Relaxed structures from a DFT study of Re on Mo's site in free-standing monolayer 2H-MoTe2

They can include metastable forms and reference structures, such as a clean host or a free molecule. Learned potentials proposed many of the starting structures, and made any amorphous part.

A slab (Mo35ReTe72, net moment 1 μB), relaxed in HSE06:
108
Lattice="21.0747 0 0 -10.5374 18.2512 0 0 0 20" pbc="T T F"
Te 3.511 2.015 8.212
Te 7.025 2.026 8.205
Te 10.529 2.03 8.214
Te 14.033 2.03 8.221
Te 17.525 2.048 8.187
Te -1.77 5.087 8.192
Te 1.744 5.05 8.203
Te 5.259 5.062 8.222
Te 8.774 5.072 8.215
Te 12.285 5.075 8.208
Te 15.796 5.085 8.22
Te -3.516 8.121 8.205
Te -0.001 8.102 8.225
Te 3.511 8.105 8.215
Te 7.022 8.113 8.208
Te 10.532 8.116 8.215
Te 14.044 8.118 8.214
Te -5.263 11.151 8.213
Te -1.75 11.152 8.213
Te 1.76 11.151 8.208
Te 5.273 11.157 8.216
Te 8.783 11.164 8.221
Te 12.295 11.154 8.205
Te -7.009 14.181 8.218
Te -3.501 14.189 8.206
Te 0.005 14.192 8.213
Te 3.521 14.201 8.224
Te 7.036 14.215 8.203
Te 10.548 14.201 8.213
Te -8.717 17.199 8.159
Te -5.249 17.23 8.218
Te -1.751 17.233 8.213
Te 1.748 17.236 8.206
Te 5.249 17.241 8.193
Te -0.039 1.973 8.295
Te 8.808 17.295 8.292
Mo 7.036 0.007 10
Mo 17.472 0.058 10
Mo 1.77 3.039 10
Mo 5.271 3.022 10
Mo 8.769 3.04 10
Mo 12.277 3.052 10
Mo 15.792 3.052 10
Mo 19.221 3.095 10
Mo -3.508 6.107 10
Mo -0.007 6.057 10
Mo 3.489 6.072 10
Mo 7.019 6.09 10
Mo 10.533 6.086 10
Mo 14.033 6.093 10
Mo -5.267 9.127 10
Mo -1.765 9.126 10
Mo 1.761 9.129 10
Mo 5.273 9.123 10
Mo 8.772 9.127 10
Mo 12.289 9.136 10
Mo -3.506 12.17 10
Mo 0.009 12.163 10
Mo 3.512 12.162 10
Mo 7.024 12.192 10
Mo 10.556 12.173 10
Mo 14.05 12.154 10
Mo -8.757 15.226 10
Mo -5.248 15.197 10
Mo -1.755 15.203 10
Mo 1.752 15.217 10
Mo 5.289 15.228 10
Mo 8.79 15.199 10
Re -10.354 18.141 10
Mo -7.03 18.222 10
Mo 0 18.249 10
Mo 3.497 18.236 10
Te -0.039 1.973 11.705
Te 8.808 17.295 11.708
Te 3.511 2.015 11.788
Te 7.025 2.026 11.795
Te 10.529 2.03 11.786
Te 14.033 2.03 11.779
Te 17.525 2.048 11.813
Te -1.77 5.087 11.809
Te 1.744 5.05 11.797
Te 5.259 5.062 11.778
Te 8.774 5.072 11.785
Te 12.285 5.075 11.792
Te 15.796 5.085 11.78
Te -3.516 8.121 11.795
Te -0.001 8.102 11.775
Te 3.511 8.105 11.784
Te 7.022 8.113 11.792
Te 10.532 8.116 11.785
Te 14.044 8.118 11.786
Te -5.263 11.151 11.787
Te -1.75 11.152 11.787
Te 1.76 11.151 11.792
Te 5.273 11.157 11.784
Te 8.783 11.164 11.779
Te 12.295 11.153 11.795
Te -7.008 14.181 11.782
Te -3.501 14.189 11.794
Te 0.005 14.192 11.786
Te 3.521 14.201 11.776
Te 7.036 14.215 11.797
Te 10.549 14.201 11.787
Te -8.717 17.199 11.841
Te -5.249 17.23 11.781
Te -1.751 17.233 11.787
Te 1.748 17.236 11.794
Te 5.249 17.241 11.807

A slab (Mo35ReTe72, charge -1), relaxed in HSE06:
108
Lattice="21.0747 0 0 -10.5374 18.2512 0 0 0 20" pbc="T T F"
Te 8.668 17.175 8.103
Te 7.054 2.022 8.231
Te 10.552 2.026 8.218
Te 14.052 2.019 8.204
Te 17.572 1.994 8.217
Te 3.58 2.067 8.183
Te -1.736 5.03 8.201
Te 1.778 5.098 8.176
Te 5.28 5.098 8.23
Te 8.794 5.077 8.211
Te 12.305 5.071 8.219
Te 15.823 5.051 8.23
Te -3.511 8.098 8.218
Te -0.001 8.091 8.235
Te 3.514 8.127 8.205
Te 7.032 8.126 8.218
Te 10.545 8.122 8.219
Te 14.054 8.114 8.21
Te -1.766 11.146 8.209
Te 1.742 11.148 8.215
Te -5.279 11.16 8.218
Te 5.253 11.15 8.215
Te 8.776 11.161 8.205
Te 12.287 11.179 8.23
Te -7.049 14.232 8.201
Te -3.53 14.202 8.235
Te -0.011 14.184 8.214
Te 3.486 14.179 8.204
Te 6.991 14.174 8.226
Te 10.513 14.222 8.217
Te -5.235 17.24 8.176
Te -1.742 17.228 8.204
Te 1.745 17.224 8.215
Te 5.232 17.219 8.225
Te 0.081 1.941 8.347
Te -8.817 17.353 8.349
Mo 14.024 0.002 10.002
Mo 3.679 0.093 10.001
Mo 12.313 3.037 10.002
Mo 15.804 3.003 10.001
Mo 19.307 3.032 10
Mo 1.921 3.14 10.001
Mo 5.299 3.059 10.002
Mo 8.81 3.054 10.002
Mo 0.012 6.037 10.001
Mo -3.478 6.065 10.001
Mo 3.494 6.125 10.001
Mo 7.051 6.103 10.002
Mo 10.545 6.088 10.002
Mo 14.06 6.089 10.001
Mo -1.767 9.126 10.001
Mo 1.766 9.128 10.002
Mo 5.261 9.13 10.002
Mo 8.788 9.146 10.002
Mo 12.305 9.132 10.001
Mo 15.801 9.122 10.001
Mo 7.015 12.144 10.002
Mo -7.021 12.207 10.001
Mo -3.516 12.156 10.001
Mo -0.016 12.157 10.002
Mo 3.494 12.167 10.002
Mo 10.504 12.187 10.001
Mo -5.303 15.241 10.001
Mo -1.749 15.215 10.002
Mo 1.747 15.192 10.002
Mo 5.223 15.183 10.002
Mo 8.726 15.246 10.001
Mo 12.281 15.205 10
Re 10.221 18.072 9.998
Mo -3.487 18.211 10.001
Mo 0 18.241 10.002
Mo 7.026 18.186 10.001
Te -8.82 17.353 11.65
Te 0.08 1.94 11.652
Te 7.054 2.022 11.772
Te 10.552 2.026 11.785
Te 14.052 2.019 11.799
Te 17.572 1.994 11.784
Te 3.578 2.066 11.819
Te -1.736 5.029 11.8
Te 1.777 5.097 11.826
Te 5.28 5.097 11.772
Te 8.794 5.077 11.792
Te 12.305 5.071 11.784
Te 15.824 5.051 11.772
Te -3.511 8.097 11.784
Te -0.002 8.091 11.768
Te 3.514 8.127 11.799
Te 7.032 8.126 11.785
Te 10.546 8.122 11.784
Te 14.055 8.114 11.792
Te -1.767 11.146 11.794
Te 1.741 11.148 11.79
Te -5.279 11.16 11.785
Te 5.253 11.15 11.79
Te 8.776 11.161 11.799
Te 12.288 11.179 11.772
Te -7.05 14.233 11.801
Te -3.531 14.202 11.768
Te -0.012 14.184 11.79
Te 3.486 14.18 11.801
Te 6.992 14.175 11.778
Te 10.513 14.223 11.783
Te -5.236 17.24 11.826
Te -1.743 17.228 11.799
Te 1.745 17.224 11.789
Te 5.233 17.22 11.779
Te 8.672 17.177 11.897

A slab (Mo35ReTe72, charge +1), relaxed in rev-vdW-DF2:
108
Lattice="21.2289 0 0 -10.6145 18.3848 0 0 0 20" pbc="T T F"
Te 0.001 2.026 8.209
Te 3.547 2.048 8.182
Te 7.08 2.046 8.187
Te 10.614 2.045 8.186
Te 14.15 2.046 8.185
Te 17.682 2.048 8.181
Te -1.77 5.101 8.187
Te 1.77 5.101 8.188
Te 5.311 5.108 8.188
Te 8.847 5.108 8.187
Te 12.382 5.108 8.186
Te 15.918 5.108 8.187
Te -3.54 8.167 8.189
Te 0 8.166 8.191
Te 3.54 8.166 8.189
Te 7.078 8.169 8.186
Te 10.614 8.169 8.187
Te 14.15 8.17 8.186
Te -5.312 11.235 8.19
Te -1.771 11.234 8.188
Te 1.77 11.234 8.188
Te 5.311 11.234 8.189
Te 8.846 11.23 8.186
Te 12.382 11.231 8.187
Te -7.081 14.301 8.187
Te -3.542 14.301 8.19
Te -0.001 14.301 8.188
Te 3.542 14.301 8.188
Te 7.082 14.301 8.187
Te 10.615 14.288 8.182
Te -8.859 17.37 8.207
Te -5.312 17.367 8.189
Te -1.772 17.368 8.189
Te 1.771 17.367 8.188
Te 5.311 17.367 8.187
Te 8.859 17.371 8.206
Mo 3.53 0.012 10.001
Mo 7.07 0.006 10
Mo 10.614 0.005 9.998
Mo 14.16 0.006 9.998
Mo 17.698 0.011 9.999
Mo 1.778 3.053 10.001
Mo 5.31 3.064 10
Mo 8.846 3.066 9.999
Mo 12.383 3.066 9.998
Mo 15.92 3.064 9.998
Mo 19.452 3.053 10
Mo 0 6.115 10
Mo 3.538 6.119 10
Mo 7.079 6.129 9.999
Mo 10.614 6.128 9.999
Mo 14.15 6.129 9.999
Mo 17.691 6.119 9.999
Mo -1.771 9.188 9.999
Mo 1.771 9.188 9.998
Mo 5.312 9.189 9.999
Mo 8.845 9.191 9.999
Mo 12.383 9.191 9.999
Mo 15.917 9.189 9.999
Mo -3.542 12.257 9.999
Mo 0 12.256 9.998
Mo 3.541 12.257 9.997
Mo 7.085 12.26 9.998
Mo 10.614 12.253 9.999
Mo 14.144 12.261 10
Mo -5.317 15.325 10
Mo -1.772 15.325 9.998
Mo 1.772 15.324 9.997
Mo 5.316 15.326 9.998
Mo 8.859 15.321 9.999
Mo 12.372 15.32 10
Re -10.615 18.382 10.001
Te 0 2.027 11.791
Te 3.547 2.048 11.819
Te 7.081 2.046 11.813
Te 10.615 2.045 11.811
Te 14.149 2.046 11.811
Te 17.681 2.048 11.817
Te -1.77 5.102 11.812
Te 1.77 5.102 11.812
Te 5.312 5.108 11.811
Te 8.847 5.108 11.811
Te 12.382 5.108 11.811
Te 15.917 5.108 11.811
Te -3.54 8.167 11.809
Te 0 8.167 11.807
Te 3.54 8.168 11.808
Te 7.078 8.17 11.812
Te 10.614 8.169 11.811
Te 14.15 8.169 11.812
Te -5.311 11.234 11.808
Te -1.77 11.234 11.808
Te 1.77 11.234 11.808
Te 5.311 11.235 11.807
Te 8.846 11.23 11.812
Te 12.382 11.23 11.812
Te -7.081 14.3 11.813
Te -3.541 14.301 11.808
Te 0 14.301 11.807
Te 3.541 14.301 11.807
Te 7.081 14.301 11.81
Te 10.614 14.288 11.817
Te -8.859 17.37 11.794
Te -5.311 17.367 11.811
Te -1.77 17.367 11.808
Te 1.771 17.367 11.807
Te 5.311 17.366 11.809
Te 8.858 17.371 11.793

A slab (Mo35ReTe72, net moment 1 μB), relaxed in rev-vdW-DF2:
108
Lattice="21.2289 0 0 -10.6145 18.3848 0 0 0 20" pbc="T T F"
Te 7.087 2.042 8.198
Te 10.618 2.043 8.193
Te 14.149 2.041 8.187
Te 17.685 2.033 8.187
Te 3.567 2.06 8.165
Te -1.761 5.09 8.183
Te 1.777 5.123 8.168
Te 5.312 5.117 8.198
Te 8.849 5.109 8.188
Te 12.386 5.108 8.194
Te 15.926 5.101 8.198
Te -3.539 8.164 8.193
Te -0.001 8.164 8.201
Te 3.54 8.177 8.188
Te 7.078 8.175 8.193
Te 10.616 8.173 8.194
Te 14.153 8.171 8.188
Te -5.313 11.237 8.193
Te -1.773 11.232 8.188
Te 1.765 11.234 8.193
Te 5.302 11.233 8.192
Te 8.842 11.233 8.187
Te 12.38 11.242 8.198
Te -7.087 14.315 8.183
Te -3.545 14.302 8.201
Te -0.003 14.296 8.192
Te 3.53 14.294 8.188
Te 7.064 14.288 8.197
Te 10.604 14.3 8.187
Te 8.797 17.336 8.15
Te -5.29 17.362 8.168
Te -1.763 17.362 8.187
Te 1.765 17.359 8.192
Te 5.291 17.358 8.196
Te 0.032 2.001 8.263
Te -8.866 17.412 8.263
Mo 3.626 0.048 9.998
Mo 14.142 0.004 10.002
Mo 15.918 3.048 10.001
Mo 1.854 3.116 9.998
Mo 5.315 3.069 10
Mo 8.855 3.071 10.002
Mo 12.389 3.063 10.002
Mo 19.439 3.06 9.999
Mo -3.523 6.117 10
Mo 0.007 6.105 10
Mo 3.526 6.141 10
Mo 7.087 6.134 10.002
Mo 10.614 6.128 10.002
Mo 14.155 6.132 10.002
Mo -1.775 9.193 10.001
Mo 1.775 9.193 10.001
Mo 5.306 9.194 10.002
Mo 8.847 9.198 10.002
Mo 12.388 9.193 10.002
Mo 15.916 9.189 10.001
Mo 7.075 12.246 10.003
Mo -7.078 12.275 10
Mo -3.54 12.25 10
Mo -0.007 12.252 10.002
Mo 3.534 12.258 10.003
Mo 10.599 12.262 10.001
Mo -5.324 15.338 9.999
Mo -1.765 15.325 10.001
Mo 1.768 15.316 10.002
Mo 5.293 15.313 10.002
Mo 8.83 15.334 10.001
Mo 12.37 15.304 9.999
Re 10.461 18.297 9.998
Mo -3.533 18.368 10
Mo 0.001 18.383 10.002
Mo 7.08 18.365 10.001
Te 0.031 2 11.734
Te -8.867 17.412 11.733
Te 7.086 2.041 11.803
Te 10.618 2.043 11.811
Te 14.15 2.041 11.817
Te 17.687 2.033 11.814
Te 3.566 2.059 11.832
Te -1.76 5.089 11.816
Te 1.777 5.121 11.831
Te 5.311 5.116 11.803
Te 8.849 5.109 11.815
Te 12.386 5.108 11.81
Te 15.926 5.101 11.804
Te -3.539 8.164 11.808
Te -0.001 8.163 11.8
Te 3.539 8.175 11.815
Te 7.078 8.174 11.811
Te 10.617 8.173 11.81
Te 14.153 8.171 11.815
Te -5.313 11.238 11.808
Te -1.774 11.232 11.814
Te 1.764 11.233 11.811
Te 5.302 11.233 11.813
Te 8.843 11.234 11.817
Te 12.381 11.243 11.804
Te -7.087 14.315 11.816
Te -3.546 14.302 11.799
Te -0.004 14.296 11.811
Te 3.53 14.295 11.817
Te 7.065 14.289 11.807
Te 10.604 14.302 11.813
Te 8.799 17.337 11.85
Te -5.291 17.362 11.831
Te -1.764 17.362 11.815
Te 1.764 17.36 11.812
Te 5.293 17.359 11.807

A slab (Mo35ReTe72, charge -1, net moment 2 μB), relaxed in rev-vdW-DF2:
108
Lattice="21.2289 0 0 -10.6145 18.3848 0 0 0 20" pbc="T T F"
Te -1.769 5.173 8.119
Te -8.794 17.334 8.129
Te 5.249 17.329 8.118
Te 3.538 2.031 8.187
Te 7.08 2.041 8.19
Te 10.617 2.041 8.19
Te 14.163 2.029 8.196
Te 17.723 2.024 8.24
Te 1.75 5.095 8.196
Te 5.298 5.098 8.198
Te 8.847 5.105 8.193
Te 12.395 5.1 8.195
Te 15.938 5.104 8.196
Te -3.541 8.183 8.196
Te 0.002 8.181 8.198
Te 3.536 8.166 8.194
Te 7.078 8.17 8.193
Te 10.616 8.17 8.192
Te 14.156 8.169 8.189
Te -5.303 11.237 8.186
Te -1.769 11.241 8.187
Te 1.765 11.237 8.186
Te 5.31 11.238 8.193
Te 8.848 11.246 8.197
Te 12.387 11.233 8.189
Te -7.07 14.292 8.2
Te -3.533 14.296 8.187
Te -0.006 14.296 8.187
Te 3.53 14.291 8.197
Te 7.077 14.321 8.195
Te 10.624 14.305 8.186
Te -5.298 17.361 8.2
Te -1.77 17.359 8.186
Te 1.757 17.359 8.196
Te -0.036 1.998 8.279
Te 8.866 17.416 8.278
Mo 7.088 0 10
Mo 10.601 -0.001 9.999
Mo 5.309 3.047 10.001
Mo 1.796 3.057 10.001
Mo 8.847 3.062 10
Mo 12.386 3.052 9.999
Mo 15.913 3.068 10
Mo -1.777 3.254 10.001
Mo -3.504 6.137 10
Mo -0.034 6.133 10
Mo 3.525 6.122 10
Mo 7.074 6.124 10
Mo 10.62 6.125 9.999
Mo 14.164 6.132 9.999
Mo -5.313 9.204 9.999
Mo -1.771 9.21 10
Mo 1.774 9.205 10
Mo 5.309 9.191 10
Mo 8.848 9.196 9.999
Mo 12.386 9.191 9.999
Mo -7.071 12.245 10
Mo 3.529 12.246 9.999
Mo -3.537 12.258 10
Mo -0.002 12.257 9.999
Mo 7.074 12.271 9.999
Mo 10.63 12.263 9.999
Mo -5.293 15.312 10
Mo -1.771 15.318 10
Mo 1.753 15.312 9.999
Mo 5.286 15.347 9.999
Mo 8.865 15.301 10
Mo -8.831 15.35 10
Re -10.423 18.274 10.001
Mo 6.908 18.296 10
Mo -7.095 18.357 10.001
Mo 3.547 18.351 9.999
Te -0.036 1.998 11.723
Te 8.865 17.416 11.723
Te 3.538 2.031 11.815
Te 7.08 2.041 11.811
Te 10.617 2.041 11.809
Te 14.163 2.029 11.803
Te 17.722 2.024 11.76
Te 1.75 5.096 11.806
Te 5.299 5.099 11.803
Te 8.848 5.106 11.807
Te 12.395 5.1 11.803
Te 15.938 5.104 11.803
Te -3.541 8.183 11.803
Te 0.002 8.182 11.802
Te 3.536 8.167 11.806
Te 7.078 8.17 11.806
Te 10.616 8.17 11.806
Te 14.155 8.169 11.809
Te -5.303 11.237 11.813
Te -1.769 11.241 11.812
Te 1.765 11.237 11.814
Te 5.31 11.238 11.805
Te 8.848 11.246 11.802
Te 12.387 11.232 11.81
Te -7.069 14.291 11.801
Te -3.533 14.296 11.813
Te -0.006 14.296 11.812
Te 3.53 14.291 11.801
Te 7.076 14.321 11.804
Te 10.624 14.305 11.814
Te -5.297 17.361 11.801
Te -1.769 17.358 11.813
Te 1.757 17.359 11.803
Te -1.769 5.174 11.882
Te -8.793 17.333 11.873
Te 5.249 17.329 11.881
